Relaxed structures from a DFT study of Pd on Si's site next to interstitial H in Si (Fd-3m)

They can include metastable forms, forms that only their symmetry keeps from distorting, and reference structures, such as a clean host or a free molecule. Many lattices were held, and may come from another functional. Learned potentials proposed many of the starting structures, and made any amorphous part.

A supercell with the defect (1 H, 1 Pd and 215 Si atoms, net moment 1 μB), relaxed in r2SCAN:
217
Lattice="16.3327 0 0 0 0 16.3327 0 -16.3327 0" pbc="T T T"
Si 0.738 -15.645 0.638
Si 6.127 -15.652 0.679
Si 11.604 -15.669 0.666
Si 3.42 -12.915 0.676
Si 8.859 -12.939 0.678
Si 14.304 -12.947 0.665
Si 0.683 -10.21 0.678
Si 6.134 -10.206 0.679
Si 11.574 -10.216 0.679
Si 3.4 -7.486 0.684
Si 8.846 -7.489 0.683
Si 14.289 -7.49 0.684
Si 0.659 -4.761 0.702
Si 6.122 -4.76 0.683
Si 11.569 -4.774 0.686
Si 3.391 -2.031 0.689
Si 8.853 -2.043 0.679
Si 14.262 -2.199 0.818
H 15.843 -1.552 0.765
Si 4.763 -14.293 2.039
Si 10.231 -14.304 2.028
Si 15.668 -14.314 2.013
Si 2.048 -11.57 2.037
Si 7.493 -11.575 2.037
Si 12.942 -11.582 2.03
Si 10.204 -8.858 2.04
Si 15.655 -8.85 2.041
Si 4.768 -8.848 2.04
Si 2.04 -6.124 2.043
Si 7.484 -6.126 2.042
Si 4.759 -3.4 2.04
Si 10.21 -3.407 2.042
Si 2.038 -0.668 2.049
Si 7.49 -0.681 2.038
Si 12.921 -6.145 2.052
Si 12.938 -0.692 2.062
Si 15.614 -3.525 2.168
Si 3.41 -15.655 3.413
Si 8.86 -15.658 3.395
Si 14.31 -15.658 3.399
Si 0.69 -12.94 3.392
Si 6.129 -12.935 3.399
Si 11.579 -12.937 3.396
Si 3.407 -10.211 3.402
Si 8.846 -10.216 3.403
Si 14.295 -10.217 3.398
Si 0.681 -7.492 3.407
Si 6.125 -7.487 3.405
Si 11.56 -7.503 3.408
Si 3.402 -4.764 3.404
Si 8.847 -4.767 3.404
Si 0.671 -2.057 3.408
Si 11.568 -2.057 3.416
Si 6.126 -2.042 3.399
Si 14.262 -4.857 3.494
Si 2.046 -14.293 4.764
Si 7.496 -14.296 4.755
Si 12.94 -14.296 4.757
Si 4.77 -11.572 4.76
Si 10.213 -11.576 4.758
Si 15.657 -11.575 4.756
Si 12.931 -8.859 4.763
Si 2.047 -8.849 4.762
Si 7.487 -8.85 4.764
Si 15.656 -6.177 4.815
Si 4.763 -6.125 4.765
Si 10.205 -6.13 4.766
Si 2.043 -3.406 4.768
Si 7.485 -3.404 4.763
Si 12.921 -3.418 4.787
Si 4.771 -0.685 4.767
Si 10.208 -0.686 4.769
Si 15.656 -0.689 4.77
Si 0.683 -15.654 6.124
Si 6.131 -15.653 6.121
Si 11.573 -15.654 6.12
Si 3.406 -12.928 6.123
Si 8.849 -12.932 6.12
Si 14.295 -12.932 6.121
Si 0.684 -10.209 6.123
Si 6.125 -10.208 6.126
Si 11.568 -10.214 6.124
Si 3.401 -7.484 6.128
Si 8.843 -7.488 6.128
Si 0.68 -4.769 6.132
Si 6.123 -4.763 6.127
Si 11.554 -4.772 6.142
Si 3.405 -2.045 6.127
Si 8.84 -2.043 6.129
Si 14.288 -2.046 6.13
Si 14.284 -7.517 6.152
Si 4.771 -14.29 7.479
Si 10.21 -14.292 7.479
Si 15.655 -14.29 7.482
Si 2.046 -11.565 7.482
Si 7.489 -11.569 7.483
Si 12.933 -11.57 7.482
Si 15.652 -8.857 7.5
Si 4.763 -8.845 7.486
Si 10.208 -8.848 7.486
Si 2.042 -6.123 7.494
Si 7.482 -6.124 7.489
Si 12.925 -6.133 7.493
Si 4.763 -3.402 7.492
Si 10.194 -3.405 7.495
Si 15.652 -3.405 7.488
Si 2.045 -0.681 7.484
Si 7.48 -0.682 7.489
Si 12.928 -0.681 7.486
Si 3.409 -15.65 8.838
Si 8.842 -15.649 8.839
Si 14.29 -15.649 8.841
Si 0.683 -12.924 8.838
Si 6.126 -12.927 8.845
Si 11.567 -12.928 8.84
Si 3.401 -10.202 8.849
Si 8.845 -10.207 8.848
Si 14.288 -10.207 8.847
Si 14.286 -4.766 8.846
Si 0.679 -2.038 8.844
Si 11.561 -2.041 8.844
Si 0.678 -7.479 8.856
Si 6.119 -7.483 8.851
Si 11.562 -7.488 8.855
Si 3.399 -4.759 8.856
Si 8.834 -4.763 8.858
Si 6.118 -2.039 8.857
Si 2.053 -14.281 10.189
Si 7.488 -14.289 10.205
Si 12.929 -14.285 10.198
Si 4.765 -11.563 10.205
Si 10.209 -11.568 10.206
Si 15.656 -11.554 10.192
Si 2.041 -8.837 10.213
Si 7.483 -8.843 10.208
Si 12.928 -8.848 10.211
Si 4.759 -6.12 10.215
Si 10.201 -6.123 10.214
Si 15.644 -6.113 10.22
Si 2.034 -3.393 10.215
Si 7.477 -3.4 10.221
Si 12.922 -3.405 10.199
Si 4.755 -0.676 10.216
Si 10.196 -0.68 10.198
Si 15.653 -0.674 10.2
Si 0.686 -15.631 11.541
Si 11.552 -15.644 11.546
Si 14.288 -12.901 11.537
Si 14.275 -2.034 11.549
Si 6.128 -15.651 11.567
Si 3.406 -12.926 11.564
Si 8.846 -12.926 11.568
Si 0.68 -10.203 11.567
Si 6.121 -10.201 11.57
Si 11.564 -10.207 11.572
Si 3.393 -7.471 11.579
Si 8.837 -7.481 11.575
Si 14.288 -7.486 11.573
Si 6.108 -4.755 11.583
Si 11.567 -4.762 11.571
Si 0.67 -4.738 11.586
Si 3.381 -2.029 11.583
Si 8.848 -2.041 11.575
Si 4.77 -14.286 12.923
Si 10.209 -14.29 12.926
Si 15.661 -14.246 12.872
Si 2.047 -11.561 12.924
Si 7.485 -11.564 12.928
Si 12.933 -11.568 12.926
Si 4.76 -8.835 12.931
Si 10.205 -8.843 12.931
Si 15.651 -8.845 12.931
Si 2.026 -6.106 12.941
Si 7.48 -6.114 12.936
Si 12.928 -6.123 12.931
Si 4.741 -3.389 12.945
Si 10.219 -3.396 12.938
Si 15.631 -3.355 12.948
Si 2.011 -0.651 12.94
Si 7.485 -0.679 12.933
Si 12.925 -0.659 12.896
Si 14.369 -15.662 14.176
Si 8.853 -15.655 14.291
Si 3.407 -15.641 14.285
Si 11.593 -12.952 14.286
Si 0.686 -12.924 14.276
Si 6.129 -12.929 14.289
Si 3.406 -10.204 14.289
Si 8.85 -10.21 14.291
Si 14.292 -10.21 14.292
Si 0.677 -7.485 14.296
Si 6.111 -7.47 14.296
Si 11.567 -7.485 14.294
Si 8.851 -4.759 14.296
Si 14.298 -4.767 14.287
Si 3.353 -4.723 14.311
Si 6.12 -2.037 14.296
Si 11.596 -2.029 14.289
Si 0.586 -1.918 14.319
Si 2.063 -14.266 15.641
Si 7.491 -14.293 15.65
Si 12.99 -14.34 15.623
Si 4.777 -11.559 15.648
Si 10.223 -11.582 15.648
Si 15.66 -11.571 15.645
Si 12.936 -3.422 15.646
Si 10.22 -0.685 15.649
Si 2.044 -8.846 15.651
Si 7.485 -8.84 15.653
Si 12.93 -8.849 15.652
Si 4.739 -6.101 15.659
Si 10.205 -6.129 15.657
Si 15.651 -6.126 15.659
Si 7.485 -3.4 15.653
Si 1.961 -3.329 15.67
Si 4.757 -0.675 15.653
Pd 15.49 -0.643 15.748

A supercell with the defect (1 H, 1 Pd and 63 Si atoms, net moment 1 μB), relaxed in r2SCAN:
65
Lattice="10.8884 0 0 0 0 10.8885 0 -10.8885 0" pbc="T T T"
Si 0.665 -10.196 0.657
Si 6.129 -10.193 0.668
Si 3.395 -7.484 0.682
Si 8.837 -7.467 0.682
Si 0.662 -4.758 0.7
Si 6.123 -4.74 0.698
Si 3.388 -2.03 0.674
Si 8.835 -2.035 0.7
Si 4.773 -8.818 2.009
Si 10.212 -8.829 2.028
Si 2.044 -6.115 2.044
Si 2.03 -0.655 2.018
Si 7.481 -0.653 2.046
Si 7.481 -6.103 2.052
Si 10.2 -3.386 2.065
Si 4.751 -3.34 2.076
Si 3.454 -10.196 3.315
Si 8.867 -10.195 3.396
Si 0.681 -7.48 3.402
Si 6.128 -7.483 3.399
Si 3.416 -4.761 3.404
Si 8.821 -4.736 3.424
Si 0.701 -2.028 3.408
Si 6.088 -1.913 3.442
Si 2.07 -8.871 4.741
Si 7.515 -8.826 4.749
Si 4.772 -6.126 4.763
Si 10.204 -6.109 4.78
Si 2.051 -3.416 4.759
Si 7.432 -3.344 4.788
Pd 4.605 -0.66 4.835
Si 10.215 -0.678 4.762
Si 6.186 -10.227 6.042
Si 0.704 -10.22 6.117
Si 3.407 -7.499 6.11
Si 8.858 -7.481 6.128
Si 0.689 -4.768 6.128
Si 6.101 -4.758 6.146
Si 8.855 -2.037 6.134
H 4.932 -1.656 6.135
Si 3.342 -2.186 6.267
Si 4.773 -8.884 7.435
Si 10.216 -8.86 7.474
Si 2.041 -6.147 7.483
Si 7.49 -6.12 7.48
Si 10.217 -3.406 7.485
Si 2.039 -0.688 7.511
Si 7.483 -0.679 7.482
Si 4.716 -3.513 7.602
Si 3.418 -10.212 8.839
Si 8.85 -10.211 8.847
Si 0.674 -7.497 8.843
Si 6.132 -7.498 8.83
Si 8.848 -4.761 8.849
Si 6.111 -2.056 8.848
Si 3.369 -4.845 8.923
Si 0.672 -2.052 8.863
Si 2.051 -8.847 10.195
Si 7.496 -8.841 10.198
Si 4.763 -6.152 10.239
Si 10.21 -6.122 10.207
Si 2.031 -3.413 10.225
Si 7.488 -3.393 10.214
Si 4.772 -0.68 10.208
Si 10.196 -0.694 10.21

A supercell with the defect (1 H, 1 Pd and 63 Si atoms, net moment 1 μB), relaxed in HSE06:
65
Lattice="10.8884 0 0 0 0 10.8885 0 -10.8885 0" pbc="T T T"
Si 0.663 -10.196 0.655
Si 6.13 -10.191 0.665
Si 3.393 -7.484 0.682
Si 8.837 -7.467 0.681
Si 0.661 -4.758 0.701
Si 6.121 -4.736 0.701
Si 3.386 -2.03 0.673
Si 8.834 -2.035 0.702
Si 4.776 -8.814 2.005
Si 10.214 -8.827 2.026
Si 2.045 -6.114 2.044
Si 2.029 -0.655 2.014
Si 7.483 -0.647 2.046
Si 7.482 -6.1 2.051
Si 10.202 -3.384 2.066
Si 4.749 -3.334 2.079
Si 3.454 -10.196 3.303
Si 8.87 -10.193 3.395
Si 0.682 -7.48 3.402
Si 6.129 -7.482 3.398
Si 3.416 -4.761 3.405
Si 8.818 -4.731 3.425
Si 0.703 -2.027 3.409
Si 6.086 -1.903 3.446
Si 2.075 -8.873 4.739
Si 7.518 -8.825 4.747
Si 4.774 -6.125 4.763
Si 10.203 -6.108 4.778
Si 2.052 -3.417 4.759
Si 7.43 -3.339 4.791
Pd 4.589 -0.657 4.839
Si 10.217 -0.678 4.762
Si 6.191 -10.234 6.038
Si 0.706 -10.221 6.116
Si 3.408 -7.501 6.109
Si 8.859 -7.481 6.128
Si 0.689 -4.77 6.128
Si 6.102 -4.758 6.148
Si 8.857 -2.038 6.135
H 4.921 -1.653 6.135
Si 3.339 -2.2 6.283
Si 4.774 -8.89 7.429
Si 10.218 -8.861 7.473
Si 2.042 -6.15 7.481
Si 7.492 -6.12 7.48
Si 10.217 -3.407 7.485
Si 2.038 -0.688 7.514
Si 7.484 -0.683 7.481
Si 4.718 -3.521 7.61
Si 3.418 -10.213 8.84
Si 8.849 -10.212 8.844
Si 0.674 -7.498 8.843
Si 6.13 -7.5 8.827
Si 6.111 -2.056 8.849
Si 3.367 -4.851 8.927
Si 8.847 -4.761 8.851
Si 0.67 -2.053 8.864
Si 2.052 -8.846 10.194
Si 7.498 -8.839 10.195
Si 4.765 -6.154 10.24
Si 10.211 -6.121 10.207
Si 2.031 -3.414 10.224
Si 7.489 -3.392 10.215
Si 4.772 -0.679 10.208
Si 10.193 -0.693 10.21

A supercell with the defect (1 H, 1 Pd and 63 Si atoms, net moment 1 μB), relaxed in PBEsol:
65
Lattice="10.8884 0 0 0 0 10.8885 0 -10.8885 0" pbc="T T T"
Si 0.664 -10.192 0.659
Si 6.122 -10.192 0.675
Si 3.389 -7.483 0.687
Si 8.831 -7.465 0.68
Si 0.661 -4.753 0.699
Si 6.121 -4.734 0.701
Si 3.387 -2.022 0.684
Si 8.835 -2.035 0.695
Si 4.762 -8.82 2.019
Si 10.209 -8.822 2.027
Si 2.042 -6.108 2.046
Si 7.487 -0.652 2.042
Si 2.033 -0.644 2.032
Si 7.479 -6.101 2.053
Si 10.199 -3.384 2.065
Si 4.756 -3.327 2.087
Si 3.461 -10.195 3.352
Si 8.868 -10.194 3.394
Si 0.675 -7.472 3.402
Si 6.125 -7.483 3.398
Si 3.419 -4.756 3.405
Si 8.827 -4.742 3.424
Si 0.7 -2.026 3.408
Si 6.114 -1.906 3.453
Si 2.059 -8.861 4.739
Si 7.51 -8.828 4.748
Si 4.773 -6.124 4.764
Si 10.203 -6.109 4.787
Si 2.048 -3.413 4.759
Si 7.443 -3.352 4.784
Pd 4.612 -0.697 4.839
Si 10.214 -0.677 4.763
Si 6.173 -10.245 6.019
Si 0.701 -10.215 6.116
Si 3.402 -7.494 6.109
Si 8.851 -7.481 6.13
Si 0.69 -4.766 6.13
Si 6.099 -4.752 6.145
Si 8.857 -2.038 6.136
H 5.012 -1.738 6.079
Si 3.338 -2.172 6.258
Si 4.77 -8.893 7.422
Si 10.21 -8.861 7.475
Si 2.04 -6.143 7.487
Si 7.486 -6.117 7.48
Si 10.221 -3.404 7.487
Si 2.04 -0.681 7.509
Si 7.474 -0.68 7.476
Si 4.705 -3.509 7.598
Si 3.419 -10.209 8.84
Si 8.846 -10.212 8.85
Si 0.67 -7.496 8.841
Si 6.129 -7.502 8.825
Si 8.848 -4.758 8.848
Si 6.103 -2.055 8.842
Si 3.369 -4.847 8.93
Si 0.68 -2.049 8.861
Si 2.049 -8.844 10.194
Si 7.489 -8.843 10.201
Si 4.764 -6.156 10.243
Si 10.208 -6.12 10.208
Si 2.034 -3.408 10.229
Si 7.484 -3.39 10.209
Si 4.77 -0.679 10.211
Si 10.2 -0.699 10.209

A supercell with the defect (1 H, 1 Pd and 63 Si atoms, net moment 1 μB), relaxed in RPBE:
65
Lattice="10.8884 0 0 0 0 10.8885 0 -10.8885 0" pbc="T T T"
Si 0.661 -10.193 0.654
Si 6.129 -10.193 0.667
Si 3.391 -7.485 0.684
Si 8.835 -7.465 0.681
Si 0.661 -4.757 0.701
Si 6.121 -4.738 0.698
Si 3.388 -2.027 0.675
Si 8.836 -2.037 0.7
Si 4.773 -8.817 2.009
Si 10.211 -8.825 2.027
Si 2.043 -6.113 2.046
Si 2.027 -0.652 2.016
Si 7.484 -0.652 2.044
Si 7.48 -6.101 2.053
Si 10.2 -3.386 2.068
Si 4.754 -3.335 2.077
Si 3.447 -10.191 3.314
Si 8.869 -10.195 3.394
Si 0.678 -7.475 3.403
Si 6.128 -7.483 3.399
Si 3.42 -4.76 3.402
Si 8.82 -4.736 3.425
Si 0.703 -2.026 3.408
Si 6.096 -1.911 3.442
Si 2.067 -8.868 4.737
Si 7.516 -8.826 4.748
Si 4.774 -6.125 4.763
Si 10.202 -6.107 4.782
Si 2.053 -3.414 4.756
Si 7.433 -3.345 4.786
Pd 4.593 -0.669 4.839
Si 10.216 -0.678 4.762
Si 6.188 -10.231 6.038
Si 0.705 -10.218 6.115
Si 3.407 -7.499 6.108
Si 8.858 -7.481 6.129
Si 0.692 -4.766 6.125
Si 6.102 -4.756 6.145
Si 8.856 -2.037 6.134
H 4.948 -1.668 6.15
Si 3.335 -2.194 6.279
Si 4.775 -8.888 7.429
Si 10.216 -8.862 7.473
Si 2.041 -6.147 7.48
Si 7.49 -6.12 7.479
Si 10.219 -3.406 7.484
Si 2.037 -0.686 7.513
Si 7.482 -0.68 7.482
Si 4.716 -3.52 7.608
Si 3.42 -10.211 8.839
Si 8.85 -10.211 8.847
Si 0.674 -7.497 8.841
Si 6.13 -7.499 8.827
Si 8.849 -4.76 8.848
Si 6.111 -2.057 8.847
Si 3.366 -4.852 8.928
Si 0.673 -2.051 8.863
Si 2.051 -8.847 10.193
Si 7.495 -8.84 10.197
Si 4.764 -6.156 10.242
Si 10.21 -6.121 10.207
Si 2.031 -3.412 10.225
Si 7.489 -3.394 10.213
Si 4.772 -0.68 10.208
Si 10.194 -0.697 10.21
